Relaxed structures from a DFT study of ZnMe2 adsorbed on bare Rh(111)

They can include metastable forms and reference structures, such as a clean host or a free molecule. Learned potentials proposed many of the starting structures, and made any amorphous part.

A slab (C2H6Rh64Zn), relaxed in r2SCAN+rVV10 with the first 32 atoms held:
73
Lattice="10.7142 0 0 -5.3571 9.2788 0 0 0 27" pbc="T T F"
Rh 0 1.546 5
Rh 2.679 1.546 5
Rh 5.357 1.546 5
Rh 8.036 1.546 5
Rh -1.339 3.866 5
Rh 1.339 3.866 5
Rh 4.018 3.866 5
Rh 6.696 3.866 5
Rh -2.679 6.186 5
Rh 0 6.186 5
Rh 2.679 6.186 5
Rh 5.357 6.186 5
Rh -4.018 8.506 5
Rh -1.339 8.506 5
Rh 1.339 8.506 5
Rh 4.018 8.506 5
Rh 1.339 0.773 7.187
Rh 4.018 0.773 7.187
Rh 6.696 0.773 7.187
Rh 9.375 0.773 7.187
Rh 0 3.093 7.187
Rh 2.679 3.093 7.187
Rh 5.357 3.093 7.187
Rh 8.036 3.093 7.187
Rh -1.339 5.413 7.187
Rh 1.339 5.413 7.187
Rh 4.018 5.413 7.187
Rh 6.696 5.413 7.187
Rh -2.679 7.732 7.187
Rh 0 7.732 7.187
Rh 2.679 7.732 7.187
Rh 5.357 7.732 7.187
Rh 2.677 0.008 9.325
Rh 8.03 0.011 9.325
Rh 10.708 0.004 9.338
Rh 1.339 2.323 9.338
Rh 4.022 2.313 9.348
Rh 6.679 2.313 9.346
Rh 9.364 2.323 9.341
Rh 0.002 4.649 9.337
Rh 5.351 4.638 9.337
Rh 8.025 4.64 9.337
Rh -1.335 6.967 9.332
Rh 1.337 6.963 9.336
Rh 4.014 6.961 9.336
Rh 6.692 6.962 9.334
Rh 5.354 0.008 9.359
Rh 2.689 4.634 9.368
Rh 2.623 1.534 11.482
Rh -0.021 1.552 11.49
Rh 8.037 1.55 11.496
Rh -1.343 3.877 11.487
Rh 1.309 3.878 11.492
Rh 6.729 3.89 11.471
Rh -2.682 6.199 11.491
Rh -0.008 6.197 11.499
Rh 2.668 6.199 11.494
Rh 5.355 6.206 11.482
Rh -4.03 8.505 11.488
Rh -1.38 8.504 11.495
Rh 1.359 8.515 11.493
Rh 4.006 8.512 11.49
Rh 5.325 1.579 11.65
Rh 3.994 3.871 11.558
C 4.745 2.683 13.357
H 4.223 3.723 13.384
Zn 0.042 8.931 13.583
H 5.663 2.886 13.918
H 4.063 2.073 13.955
C -0.084 8.918 15.518
H -1.11 9.13 15.824
H 5.937 0.397 15.938
H 0.205 7.938 15.9

A slab (C2H6Rh64Zn), relaxed in r2SCAN+rVV10 with the first 32 atoms held:
73
Lattice="10.7142 0 0 -5.3571 9.2788 0 0 0 27" pbc="T T F"
Rh 0 1.546 5
Rh 2.679 1.546 5
Rh 5.357 1.546 5
Rh 8.036 1.546 5
Rh -1.339 3.866 5
Rh 1.339 3.866 5
Rh 4.018 3.866 5
Rh 6.696 3.866 5
Rh -2.679 6.186 5
Rh 0 6.186 5
Rh 2.679 6.186 5
Rh 5.357 6.186 5
Rh -4.018 8.506 5
Rh -1.339 8.506 5
Rh 1.339 8.506 5
Rh 4.018 8.506 5
Rh 1.339 0.773 7.187
Rh 4.018 0.773 7.187
Rh 6.696 0.773 7.187
Rh 9.375 0.773 7.187
Rh 0 3.093 7.187
Rh 2.679 3.093 7.187
Rh 5.357 3.093 7.187
Rh 8.036 3.093 7.187
Rh -1.339 5.413 7.187
Rh 1.339 5.413 7.187
Rh 4.018 5.413 7.187
Rh 6.696 5.413 7.187
Rh -2.679 7.732 7.187
Rh 0 7.732 7.187
Rh 2.679 7.732 7.187
Rh 5.357 7.732 7.187
Rh 10.709 0.003 9.326
Rh -1.34 2.327 9.341
Rh 1.336 2.325 9.341
Rh 4.013 2.318 9.339
Rh 6.694 2.321 9.338
Rh -2.676 4.641 9.328
Rh 2.672 4.643 9.33
Rh 5.355 4.645 9.339
Rh -4.011 6.962 9.344
Rh 4.011 6.959 9.342
Rh -2.678 9.271 9.343
Rh 0 9.276 9.328
Rh 2.672 9.276 9.341
Rh -0.005 4.656 9.352
Rh -1.337 6.958 9.353
Rh 1.323 6.955 9.352
Rh -0.006 1.547 11.49
Rh 2.674 1.549 11.501
Rh 8.031 1.549 11.495
Rh 5.352 1.554 11.489
Rh -1.353 3.867 11.49
Rh 1.339 3.855 11.486
Rh 4.013 3.869 11.487
Rh 6.688 3.867 11.489
Rh -2.686 6.17 11.504
Rh 2.688 6.191 11.487
Rh 5.353 6.189 11.502
Rh -4.049 8.523 11.502
Rh -1.329 8.52 11.504
Rh 1.332 8.518 11.49
Rh 4.014 8.51 11.49
Rh 0.008 6.182 11.638
Zn -2.742 7.77 13.559
C 0.27 6.035 13.687
H 1.199 5.513 13.935
H -0.58 5.483 14.095
H 0.297 7.047 14.097
C -2.664 7.729 15.495
H -2.537 6.7 15.835
H -1.822 8.331 15.84
H -3.59 8.134 15.905

A slab (C2H6Rh64Zn), relaxed in r2SCAN+rVV10 with the first 32 atoms held:
73
Lattice="10.7142 0 0 -5.3571 9.2788 0 0 0 27" pbc="T T F"
Rh 0 1.546 5
Rh 2.679 1.546 5
Rh 5.357 1.546 5
Rh 8.036 1.546 5
Rh -1.339 3.866 5
Rh 1.339 3.866 5
Rh 4.018 3.866 5
Rh 6.696 3.866 5
Rh -2.679 6.186 5
Rh 0 6.186 5
Rh 2.679 6.186 5
Rh 5.357 6.186 5
Rh -4.018 8.506 5
Rh -1.339 8.506 5
Rh 1.339 8.506 5
Rh 4.018 8.506 5
Rh 1.339 0.773 7.187
Rh 4.018 0.773 7.187
Rh 6.696 0.773 7.187
Rh 9.375 0.773 7.187
Rh 0 3.093 7.187
Rh 2.679 3.093 7.187
Rh 5.357 3.093 7.187
Rh 8.036 3.093 7.187
Rh -1.339 5.413 7.187
Rh 1.339 5.413 7.187
Rh 4.018 5.413 7.187
Rh 6.696 5.413 7.187
Rh -2.679 7.732 7.187
Rh 0 7.732 7.187
Rh 2.679 7.732 7.187
Rh 5.357 7.732 7.187
Rh 0 0.003 9.338
Rh 8.025 0.003 9.341
Rh -1.338 2.329 9.337
Rh 4.012 2.318 9.337
Rh 6.686 2.32 9.337
Rh -2.674 4.647 9.331
Rh -0.002 4.643 9.336
Rh 2.675 4.641 9.335
Rh 5.352 4.642 9.334
Rh -4.02 6.967 9.325
Rh 1.334 6.97 9.325
Rh 4.011 6.964 9.338
Rh -2.674 9.273 9.348
Rh -0.017 9.272 9.346
Rh 1.349 2.315 9.368
Rh -1.342 6.967 9.359
Rh -0.03 1.559 11.492
Rh 5.389 1.571 11.471
Rh 8.031 1.557 11.487
Rh -1.347 3.877 11.499
Rh 1.329 3.88 11.494
Rh 4.015 3.886 11.482
Rh 6.693 3.879 11.491
Rh -2.719 6.184 11.495
Rh 0.02 6.196 11.493
Rh 2.667 6.192 11.49
Rh 5.345 6.185 11.488
Rh -4.073 8.493 11.483
Rh 1.34 8.509 11.497
Rh 3.997 8.511 11.49
Rh 2.654 1.551 11.557
Rh -1.371 8.538 11.65
C 3.407 0.366 13.356
H 2.881 1.404 13.383
Zn -1.297 6.61 13.583
H 4.325 0.572 13.915
H -2.63 9.033 13.956
C -1.429 6.598 15.518
H -2.476 6.676 15.816
H -1.015 5.669 15.911
H -0.874 7.441 15.933

A slab (C2H6Rh64Zn), relaxed in r2SCAN+rVV10 with the first 32 atoms held:
73
Lattice="10.7142 0 0 -5.3571 9.2788 0 0 0 27" pbc="T T F"
Rh 0 1.546 5
Rh 2.679 1.546 5
Rh 5.357 1.546 5
Rh 8.036 1.546 5
Rh -1.339 3.866 5
Rh 1.339 3.866 5
Rh 4.018 3.866 5
Rh 6.696 3.866 5
Rh -2.679 6.186 5
Rh 0 6.186 5
Rh 2.679 6.186 5
Rh 5.357 6.186 5
Rh -4.018 8.506 5
Rh -1.339 8.506 5
Rh 1.339 8.506 5
Rh 4.018 8.506 5
Rh 1.339 0.773 7.187
Rh 4.018 0.773 7.187
Rh 6.696 0.773 7.187
Rh 9.375 0.773 7.187
Rh 0 3.093 7.187
Rh 2.679 3.093 7.187
Rh 5.357 3.093 7.187
Rh 8.036 3.093 7.187
Rh -1.339 5.413 7.187
Rh 1.339 5.413 7.187
Rh 4.018 5.413 7.187
Rh 6.696 5.413 7.187
Rh -2.679 7.732 7.187
Rh 0 7.732 7.187
Rh 2.679 7.732 7.187
Rh 5.357 7.732 7.187
Rh 5.353 0.006 9.327
Rh 8.035 0.002 9.336
Rh 1.333 2.317 9.342
Rh 4.007 2.319 9.336
Rh 6.698 2.325 9.334
Rh -2.678 4.64 9.328
Rh -0.005 4.644 9.339
Rh 2.672 4.643 9.333
Rh 5.359 4.65 9.335
Rh -1.35 6.968 9.339
Rh 1.33 6.963 9.338
Rh 4.019 6.964 9.335
Rh -5.354 9.277 9.344
Rh -2.693 9.275 9.348
Rh -1.33 2.317 9.365
Rh -4.019 6.974 9.354
Rh 2.71 1.579 11.478
Rh 5.353 1.559 11.485
Rh 8.005 1.556 11.49
Rh -1.349 3.881 11.49
Rh 1.336 3.888 11.485
Rh 4.014 3.884 11.487
Rh 6.688 3.876 11.489
Rh -2.699 6.179 11.491
Rh -0.014 6.194 11.504
Rh 2.665 6.187 11.488
Rh 5.343 6.193 11.495
Rh -1.322 8.527 11.502
Rh 1.322 8.511 11.487
Rh 3.968 8.488 11.481
Rh -0.028 1.552 11.557
Rh -4.046 8.541 11.651
C 0.711 0.367 13.356
H 0.055 1.329 13.382
Zn -2.455 7.537 13.588
H 1.587 0.678 13.932
H 5.454 8.954 13.942
C -2.367 7.62 15.523
H -1.978 8.59 15.836
H -1.706 6.836 15.897
H -3.363 7.479 15.947

A slab (C2H6Rh64Zn), relaxed in r2SCAN+rVV10 with the first 32 atoms held:
73
Lattice="10.7142 0 0 -5.3571 9.2788 0 0 0 27" pbc="T T F"
Rh 0 1.546 5
Rh 2.679 1.546 5
Rh 5.357 1.546 5
Rh 8.036 1.546 5
Rh -1.339 3.866 5
Rh 1.339 3.866 5
Rh 4.018 3.866 5
Rh 6.696 3.866 5
Rh -2.679 6.186 5
Rh 0 6.186 5
Rh 2.679 6.186 5
Rh 5.357 6.186 5
Rh -4.018 8.506 5
Rh -1.339 8.506 5
Rh 1.339 8.506 5
Rh 4.018 8.506 5
Rh 1.339 0.773 7.187
Rh 4.018 0.773 7.187
Rh 6.696 0.773 7.187
Rh 9.375 0.773 7.187
Rh 0 3.093 7.187
Rh 2.679 3.093 7.187
Rh 5.357 3.093 7.187
Rh 8.036 3.093 7.187
Rh -1.339 5.413 7.187
Rh 1.339 5.413 7.187
Rh 4.018 5.413 7.187
Rh 6.696 5.413 7.187
Rh -2.679 7.732 7.187
Rh 0 7.732 7.187
Rh 2.679 7.732 7.187
Rh 5.357 7.732 7.187
Rh -1.339 2.326 9.338
Rh 1.337 2.321 9.325
Rh 4.014 2.33 9.336
Rh 6.693 2.324 9.334
Rh 0.004 4.643 9.341
Rh 5.351 4.647 9.34
Rh 8.033 4.641 9.338
Rh -1.345 6.958 9.33
Rh 4.004 6.957 9.345
Rh -2.68 9.276 9.335
Rh 0.002 9.271 9.334
Rh 2.677 9.277 9.335
Rh 5.353 9.277 9.338
Rh 2.673 4.654 9.351
Rh 1.346 6.954 9.353
Rh 6.681 6.952 9.364
Rh 2.674 1.544 11.486
Rh 5.357 1.54 11.485
Rh 0.001 1.557 11.491
Rh 8.029 1.559 11.486
Rh 1.335 3.841 11.499
Rh 4.019 3.822 11.478
Rh -1.344 3.874 11.505
Rh 6.704 3.857 11.488
Rh -2.678 6.188 11.491
Rh -0.013 6.208 11.491
Rh -4.009 8.523 11.487
Rh -1.34 8.509 11.489
Rh 1.336 8.517 11.498
Rh 4.007 8.558 11.48
Rh 5.36 6.206 11.557
Rh 2.706 6.19 11.651
C 3.961 6.145 13.353
H 5.122 6.245 13.381
Zn 1.025 5.302 13.587
H 3.798 5.228 13.926
H 3.661 7.018 13.941
C 1.066 5.178 15.522
H 1.62 4.287 15.823
H 0.049 5.111 15.91
H 1.551 6.061 15.942

A slab (C2H6Rh64Zn), relaxed in r2SCAN+rVV10 with the first 32 atoms held:
73
Lattice="10.7142 0 0 -5.3571 9.2788 0 0 0 27" pbc="T T F"
Rh 0 1.546 5
Rh 2.679 1.546 5
Rh 5.357 1.546 5
Rh 8.036 1.546 5
Rh -1.339 3.866 5
Rh 1.339 3.866 5
Rh 4.018 3.866 5
Rh 6.696 3.866 5
Rh -2.679 6.186 5
Rh 0 6.186 5
Rh 2.679 6.186 5
Rh 5.357 6.186 5
Rh -4.018 8.506 5
Rh -1.339 8.506 5
Rh 1.339 8.506 5
Rh 4.018 8.506 5
Rh 1.339 0.773 7.187
Rh 4.018 0.773 7.187
Rh 6.696 0.773 7.187
Rh 9.375 0.773 7.187
Rh 0 3.093 7.187
Rh 2.679 3.093 7.187
Rh 5.357 3.093 7.187
Rh 8.036 3.093 7.187
Rh -1.339 5.413 7.187
Rh 1.339 5.413 7.187
Rh 4.018 5.413 7.187
Rh 6.696 5.413 7.187
Rh -2.679 7.732 7.187
Rh 0 7.732 7.187
Rh 2.679 7.732 7.187
Rh 5.357 7.732 7.187
Rh -1.345 2.328 9.337
Rh 1.331 2.327 9.341
Rh 4.011 2.323 9.338
Rh 6.692 2.322 9.333
Rh -2.68 4.645 9.337
Rh 2.667 4.639 9.325
Rh 5.353 4.642 9.335
Rh -0.003 4.657 9.346
Rh -1.332 6.958 9.349
Rh 4.013 6.959 9.336
Rh -2.681 9.277 9.338
Rh -0.008 9.276 9.325
Rh 2.674 9.271 9.331
Rh 5.35 9.272 9.337
Rh -4.008 6.953 9.369
Rh 1.331 6.957 9.359
Rh -0.011 1.545 11.487
Rh 8.023 1.543 11.491
Rh 2.664 1.562 11.49
Rh 5.351 1.558 11.487
Rh -1.344 3.826 11.471
Rh 1.337 3.864 11.496
Rh 4.006 3.873 11.49
Rh 6.678 3.858 11.482
Rh 2.68 6.164 11.493
Rh 5.34 6.188 11.494
Rh -4.043 8.525 11.492
Rh 1.321 8.542 11.494
Rh 4.005 8.507 11.499
Rh -1.356 8.56 11.482
Rh -2.695 6.204 11.558
Rh -0.044 6.197 11.65
H -2.453 6.081 13.383
C -1.291 6.145 13.357
Zn 1.661 7.097 13.583
H -1.01 5.247 13.916
H -1.102 7.04 13.956
C 1.603 7.222 15.518
H 0.968 8.06 15.814
H 1.198 6.3 15.938
H 2.608 7.383 15.908

A slab (C2H6Rh64Zn), relaxed in r2SCAN+rVV10 with the first 32 atoms held:
73
Lattice="10.7142 0 0 -5.3571 9.2788 0 0 0 27" pbc="T T F"
Rh 0 1.546 5
Rh 2.679 1.546 5
Rh 5.357 1.546 5
Rh 8.036 1.546 5
Rh -1.339 3.866 5
Rh 1.339 3.866 5
Rh 4.018 3.866 5
Rh 6.696 3.866 5
Rh -2.679 6.186 5
Rh 0 6.186 5
Rh 2.679 6.186 5
Rh 5.357 6.186 5
Rh -4.018 8.506 5
Rh -1.339 8.506 5
Rh 1.339 8.506 5
Rh 4.018 8.506 5
Rh 1.339 0.773 7.187
Rh 4.018 0.773 7.187
Rh 6.696 0.773 7.187
Rh 9.375 0.773 7.187
Rh 0 3.093 7.187
Rh 2.679 3.093 7.187
Rh 5.357 3.093 7.187
Rh 8.036 3.093 7.187
Rh -1.339 5.413 7.187
Rh 1.339 5.413 7.187
Rh 4.018 5.413 7.187
Rh 6.696 5.413 7.187
Rh -2.679 7.732 7.187
Rh 0 7.732 7.187
Rh 2.679 7.732 7.187
Rh 5.357 7.732 7.187
Rh 2.68 0.002 9.346
Rh 5.346 0 9.345
Rh 8.029 0.002 9.333
Rh -1.34 2.328 9.335
Rh 1.333 2.324 9.342
Rh 4.011 2.321 9.338
Rh 6.693 2.323 9.337
Rh -2.684 4.649 9.341
Rh -0.002 4.645 9.348
Rh 2.675 4.643 9.325
Rh 5.354 4.641 9.338
Rh -4.016 6.956 9.347
Rh -1.342 6.959 9.329
Rh 1.33 6.955 9.344
Rh 4.013 6.96 9.341
Rh -5.354 9.275 9.319
Rh -0.01 1.529 11.497
Rh 8.026 1.549 11.495
Rh 2.672 1.556 11.5
Rh 5.349 1.556 11.488
Rh -1.364 3.852 11.491
Rh 1.354 3.877 11.504
Rh 4.009 3.87 11.489
Rh 6.683 3.867 11.489
Rh -2.69 6.193 11.548
Rh 2.674 6.186 11.49
Rh 5.345 6.186 11.491
Rh -4.053 8.526 11.48
Rh -1.35 8.513 11.548
Rh 1.356 8.523 11.476
Rh 4.009 8.51 11.485
Rh -0.005 6.193 11.565
C -1.338 6.97 13.177
Zn -0.004 3.055 13.552
H -2.233 6.45 13.598
H -0.448 6.466 13.625
H -1.35 8.005 13.6
C -0.023 3.184 15.488
H -0.908 3.732 15.814
H 0.872 3.704 15.832
H -0.045 2.181 15.917

A slab (C2H6Rh64Zn), relaxed in r2SCAN+rVV10 with the first 32 atoms held:
73
Lattice="10.7142 0 0 -5.3571 9.2788 0 0 0 27" pbc="T T F"
Rh 0 1.546 5
Rh 2.679 1.546 5
Rh 5.357 1.546 5
Rh 8.036 1.546 5
Rh -1.339 3.866 5
Rh 1.339 3.866 5
Rh 4.018 3.866 5
Rh 6.696 3.866 5
Rh -2.679 6.186 5
Rh 0 6.186 5
Rh 2.679 6.186 5
Rh 5.357 6.186 5
Rh -4.018 8.506 5
Rh -1.339 8.506 5
Rh 1.339 8.506 5
Rh 4.018 8.506 5
Rh 1.339 0.773 7.187
Rh 4.018 0.773 7.187
Rh 6.696 0.773 7.187
Rh 9.375 0.773 7.187
Rh 0 3.093 7.187
Rh 2.679 3.093 7.187
Rh 5.357 3.093 7.187
Rh 8.036 3.093 7.187
Rh -1.339 5.413 7.187
Rh 1.339 5.413 7.187
Rh 4.018 5.413 7.187
Rh 6.696 5.413 7.187
Rh -2.679 7.732 7.187
Rh 0 7.732 7.187
Rh 2.679 7.732 7.187
Rh 5.357 7.732 7.187
Rh 5.352 0 9.336
Rh 10.711 0 9.326
Rh -1.34 2.323 9.34
Rh 1.333 2.322 9.338
Rh 4.014 2.321 9.337
Rh 6.695 2.319 9.338
Rh -2.682 4.645 9.328
Rh 2.674 4.645 9.327
Rh 5.354 4.641 9.338
Rh -1.34 6.961 9.339
Rh 1.332 6.962 9.338
Rh 4.011 6.961 9.339
Rh 6.694 6.96 9.338
Rh -0.003 4.648 9.363
Rh -2.673 9.277 9.354
Rh 2.668 9.277 9.36
Rh -0.004 1.529 11.503
Rh 2.669 1.554 11.5
Rh 5.349 1.585 11.485
Rh 8.031 1.553 11.5
Rh -1.367 3.877 11.504
Rh 1.353 3.874 11.502
Rh 4.009 3.868 11.488
Rh 6.691 3.867 11.489
Rh -2.716 6.175 11.486
Rh -0.006 6.175 11.54
Rh 2.703 6.171 11.487
Rh 5.35 6.191 11.49
Rh -4.03 8.51 11.49
Rh -1.366 8.521 11.538
Rh 1.35 8.518 11.531
Rh 4.016 8.509 11.489
C -0.02 7.754 13.148
Zn -0.012 3.082 13.556
H -0.017 6.73 13.591
H -0.905 8.275 13.586
H 0.877 8.273 13.565
C -0.001 3.148 15.495
H 0.831 3.765 15.837
H 0.113 2.139 15.893
H -0.94 3.572 15.854

A slab (C2H6Rh64Zn), relaxed in rev-vdW-DF2 with the first 32 atoms held:
73
Lattice="10.7806 0 0 -5.3903 9.3363 0 0 0 27.1674" pbc="T T F"
Rh 0 1.556 5.031
Rh 2.696 1.556 5.031
Rh 5.39 1.556 5.031
Rh 8.086 1.556 5.031
Rh -1.347 3.89 5.031
Rh 1.347 3.89 5.031
Rh 4.043 3.89 5.031
Rh 6.737 3.89 5.031
Rh -2.696 6.224 5.031
Rh 0 6.224 5.031
Rh 2.696 6.224 5.031
Rh 5.39 6.224 5.031
Rh -4.043 8.559 5.031
Rh -1.347 8.559 5.031
Rh 1.347 8.559 5.031
Rh 4.043 8.559 5.031
Rh 1.347 0.778 7.232
Rh 4.043 0.778 7.232
Rh 6.737 0.778 7.232
Rh 9.433 0.778 7.232
Rh 0 3.112 7.232
Rh 2.696 3.112 7.232
Rh 5.39 3.112 7.232
Rh 8.086 3.112 7.232
Rh -1.347 5.447 7.232
Rh 1.347 5.447 7.232
Rh 4.043 5.447 7.232
Rh 6.738 5.447 7.232
Rh -2.696 7.78 7.232
Rh 0 7.78 7.232
Rh 2.696 7.78 7.232
Rh 5.39 7.78 7.232
Rh 5.385 0.001 9.397
Rh 8.074 -0.001 9.417
Rh 10.777 0 9.388
Rh -1.35 2.338 9.4
Rh 1.342 2.337 9.398
Rh 4.037 2.337 9.397
Rh 6.735 2.335 9.398
Rh -0.004 4.678 9.42
Rh 2.69 4.674 9.389
Rh 5.386 4.67 9.398
Rh 8.081 4.673 9.39
Rh -1.35 7.005 9.4
Rh 1.34 7.005 9.399
Rh 4.036 7.005 9.398
Rh 6.734 7.004 9.397
Rh -2.691 9.335 9.413
Rh -0.005 1.541 11.574
Rh 2.686 1.564 11.571
Rh 5.382 1.594 11.557
Rh 8.08 1.562 11.57
Rh -1.373 3.899 11.575
Rh 1.358 3.897 11.574
Rh 4.034 3.893 11.561
Rh 6.732 3.892 11.561
Rh -2.732 6.214 11.558
Rh -0.006 6.215 11.608
Rh 2.718 6.211 11.559
Rh 5.383 6.229 11.562
Rh -4.055 8.562 11.562
Rh -1.373 8.573 11.608
Rh 1.357 8.571 11.601
Rh 4.041 8.562 11.561
C -0.019 7.805 13.227
Zn -0.013 3.095 13.667
H -0.015 6.773 13.669
H -0.91 8.326 13.671
H 0.883 8.326 13.652
C 0.003 3.158 15.622
H -0.012 2.133 16.016
H -0.884 3.702 15.976
H 0.913 3.671 15.961

A slab (C2H6Rh64Zn), relaxed in vdW-DF2 with the first 32 atoms held:
73
Lattice="11.1738 0 0 -5.5869 9.6768 0 0 0 28.1583" pbc="T T F"
Rh 0 1.612 5.215
Rh 2.794 1.612 5.215
Rh 5.587 1.612 5.215
Rh 8.381 1.612 5.215
Rh -1.396 4.032 5.215
Rh 1.396 4.032 5.215
Rh 4.19 4.032 5.215
Rh 6.983 4.032 5.215
Rh -2.794 6.451 5.215
Rh 0 6.451 5.215
Rh 2.794 6.451 5.215
Rh 5.587 6.451 5.215
Rh -4.19 8.871 5.215
Rh -1.396 8.871 5.215
Rh 1.396 8.871 5.215
Rh 4.19 8.871 5.215
Rh 1.396 0.806 7.495
Rh 4.19 0.806 7.495
Rh 6.983 0.806 7.495
Rh 9.777 0.806 7.495
Rh 0 3.226 7.495
Rh 2.794 3.226 7.495
Rh 5.587 3.226 7.495
Rh 8.381 3.226 7.495
Rh -1.396 5.645 7.495
Rh 1.396 5.645 7.495
Rh 4.19 5.645 7.495
Rh 6.983 5.645 7.495
Rh -2.794 8.064 7.495
Rh 0 8.064 7.495
Rh 2.794 8.064 7.495
Rh 5.587 8.064 7.495
Rh 0.002 0.002 9.731
Rh 8.368 0.005 9.74
Rh -1.399 2.425 9.742
Rh 1.391 2.417 9.744
Rh 4.184 2.416 9.734
Rh 6.978 2.416 9.738
Rh -2.796 4.849 9.73
Rh -0.01 4.845 9.746
Rh 2.788 4.841 9.727
Rh 5.582 4.841 9.737
Rh -4.189 7.263 9.735
Rh 1.386 7.261 9.733
Rh 4.185 7.262 9.737
Rh -0.021 9.671 9.75
Rh -1.4 7.276 9.753
Rh -2.787 9.674 9.753
Rh -0.012 1.599 12.005
Rh 2.785 1.622 11.985
Rh 5.578 1.622 11.975
Rh 8.369 1.617 11.99
Rh -1.425 4.045 12.007
Rh 1.407 4.045 12.003
Rh 4.181 4.04 11.979
Rh 6.976 4.035 11.987
Rh -2.805 6.456 11.977
Rh -0.003 6.457 11.986
Rh 2.787 6.454 11.98
Rh 5.576 6.453 11.98
Rh -4.208 8.875 11.978
Rh 1.391 8.873 11.979
Rh 4.179 8.875 11.983
Rh -1.405 8.874 12.205
Zn -0.012 3.237 14.158
C -1.426 8.88 14.334
H 4.421 0.206 14.672
H -0.691 8.152 14.678
H -2.427 8.606 14.667
C 0.008 3.239 16.16
H -0.426 2.304 16.514
H 1.04 3.328 16.499
H -0.58 4.085 16.515
